Relaxed crystal structures

Tl4OsO5 (I4), relaxed in rev-vdW-DF2:
{"group": "I4", "cell": {"a": 8.545, "c": 5.391}, "sites": [["Tl", "8c", 0.1274, 0.3371, 0], ["Os", "2a", 0, 0, 0.3837], ["O", "2a", 0, 0, 0.0637], ["O", "8c", 0.0858, 0.1959, 0.4874]]}

Tl2ZnO2 (P3m1), relaxed in rev-vdW-DF2:
{"group": "P3m1", "cell": {"a": 3.411, "c": 8.86}, "sites": [["Tl", "1a", 0, 0, 0], ["O", "1b", "1/3", "2/3", 0.2254], ["Zn", "1c", "2/3", "1/3", 0.3057], ["O", "1c", "2/3", "1/3", 0.5213], ["Tl", "1b", "1/3", "2/3", 0.6628]]}

Tl2Pb2O3 (I213), relaxed in rev-vdW-DF2:
{"group": "I2_13", "cell": {"a": 8.828}, "sites": [["Tl", "8a", 0.2188, 0.2188, 0.2188], ["Pb", "8a", 0.9995, 0.9995, 0.9995], ["O", "12b", 0.0194, 0, 0.25]]}

Tl2O (P63mc), relaxed in rev-vdW-DF2:
{"group": "P6_3mc", "cell": {"a": 3.569, "c": 12.792}, "sites": [["Tl", "2a", 0, 0, 0.118], ["Tl", "2b", "1/3", "2/3", 0.3818], ["O", "2b", "1/3", "2/3", -0.0003]]}

TlBiO2 (P4mm), relaxed in rev-vdW-DF2:
{"group": "P4mm", "cell": {"a": 3.958, "c": 5.144}, "sites": [["Tl", "1a", 0, 0, 0.667], ["Bi", "1b", 0.5, 0.5, 0.1572], ["O", "2c", 0.5, 0, -0.0401]]}

TlBiO2 (R3m), relaxed in rev-vdW-DF2:
{"group": "R3m", "cell": {"a": 3.625, "c": 19.401}, "sites": [["Bi", "3a", 0, 0, 0], ["Tl", "3a", 0, 0, 0.5032], ["O", "3a", 0, 0, 0.2658], ["O", "3a", 0, 0, 0.7271]]}

TlBiO2 (Cm), relaxed in rev-vdW-DF2:
{"group": "Cm", "cell": {"a": 6.446, "b": 3.607, "c": 6.807, "beta": 108.88}, "sites": [["Bi", "2a", 0, 0, 0], ["Tl", "2a", 0.5083, 0, 0.4994], ["O", "2a", 0.6861, 0, 0.1956], ["O", "2a", 0.2236, 0, 0.8093]]}

Tl2PbO2 (Cm), relaxed in rev-vdW-DF2:
{"group": "Cm", "cell": {"a": 6.314, "b": 3.627, "c": 9.38, "beta": 89.95}, "sites": [["Pb", "2a", 0.95, 0, 0.01], ["O", "2a", 0.3082, 0, 0.1729], ["Tl", "2a", 0.6301, 0, 0.3329], ["Tl", "2a", 0.2949, 0, 0.6871], ["O", "2a", 0.6408, 0, 0.8472]]}

TlBiO2 (P2/c), relaxed in rev-vdW-DF2:
{"group": "P2/c", "cell": {"a": 5.986, "b": 4.906, "c": 5.757, "beta": 99.54}, "sites": [["Tl", "2e", 0, 0.2168, 0.25], ["Bi", "2f", 0.5, 0.7006, 0.25], ["O", "4g", 0.2776, 0.4506, 0.0085]]}

Tl3BiO3 (R3), relaxed in r2SCAN:
{"group": "R3", "cell": {"a": 7.728, "c": 9.72}, "sites": [["Bi", "3a", 0, 0, 0], ["O", "9b", 0.2543, 1.0446, 0.8946], ["Tl", "9b", 0.8181, 0.1779, 0.6731]]}

Tl4PbO3 (Cm), relaxed in rev-vdW-DF2:
{"group": "Cm", "cell": {"a": 6.267, "b": 3.611, "c": 15.784, "beta": 89.92}, "sites": [["Pb", "2a", 0.982, 0, 0], ["O", "2a", 0.333, 0, 0.0972], ["Tl", "2a", 0.6578, 0, 0.1928], ["Tl", "2a", 0.3257, 0, 0.4057], ["O", "2a", -0.0079, 0, 0.5002], ["Tl", "2a", 0.6585, 0, 0.5947], ["Tl", "2a", 0.3244, 0, 0.8072], ["O", "2a", 0.6663, 0, 0.9029]]}

TlBiO2 (Pm), relaxed in rev-vdW-DF2:
{"group": "Pm", "cell": {"a": 3.552, "b": 3.489, "c": 6.561, "beta": 99.61}, "sites": [["Bi", "1a", 0, 0, 0], ["O", "1b", 0.4109, 0.5, 0.0111], ["O", "1a", 0.0528, 0, 0.3152], ["Tl", "1b", 0.5984, 0.5, 0.4693]]}

TlBiO2 (Pm), relaxed in r2SCAN:
{"group": "Pm", "cell": {"a": 3.569, "b": 3.466, "c": 6.649, "beta": 96.21}, "sites": [["Bi", "1a", 0, 0, 0], ["O", "1b", 0.3951, 0.5, 0.0218], ["O", "1a", -0.0007, 0, 0.3035], ["Tl", "1b", 0.5465, 0.5, 0.4555]]}
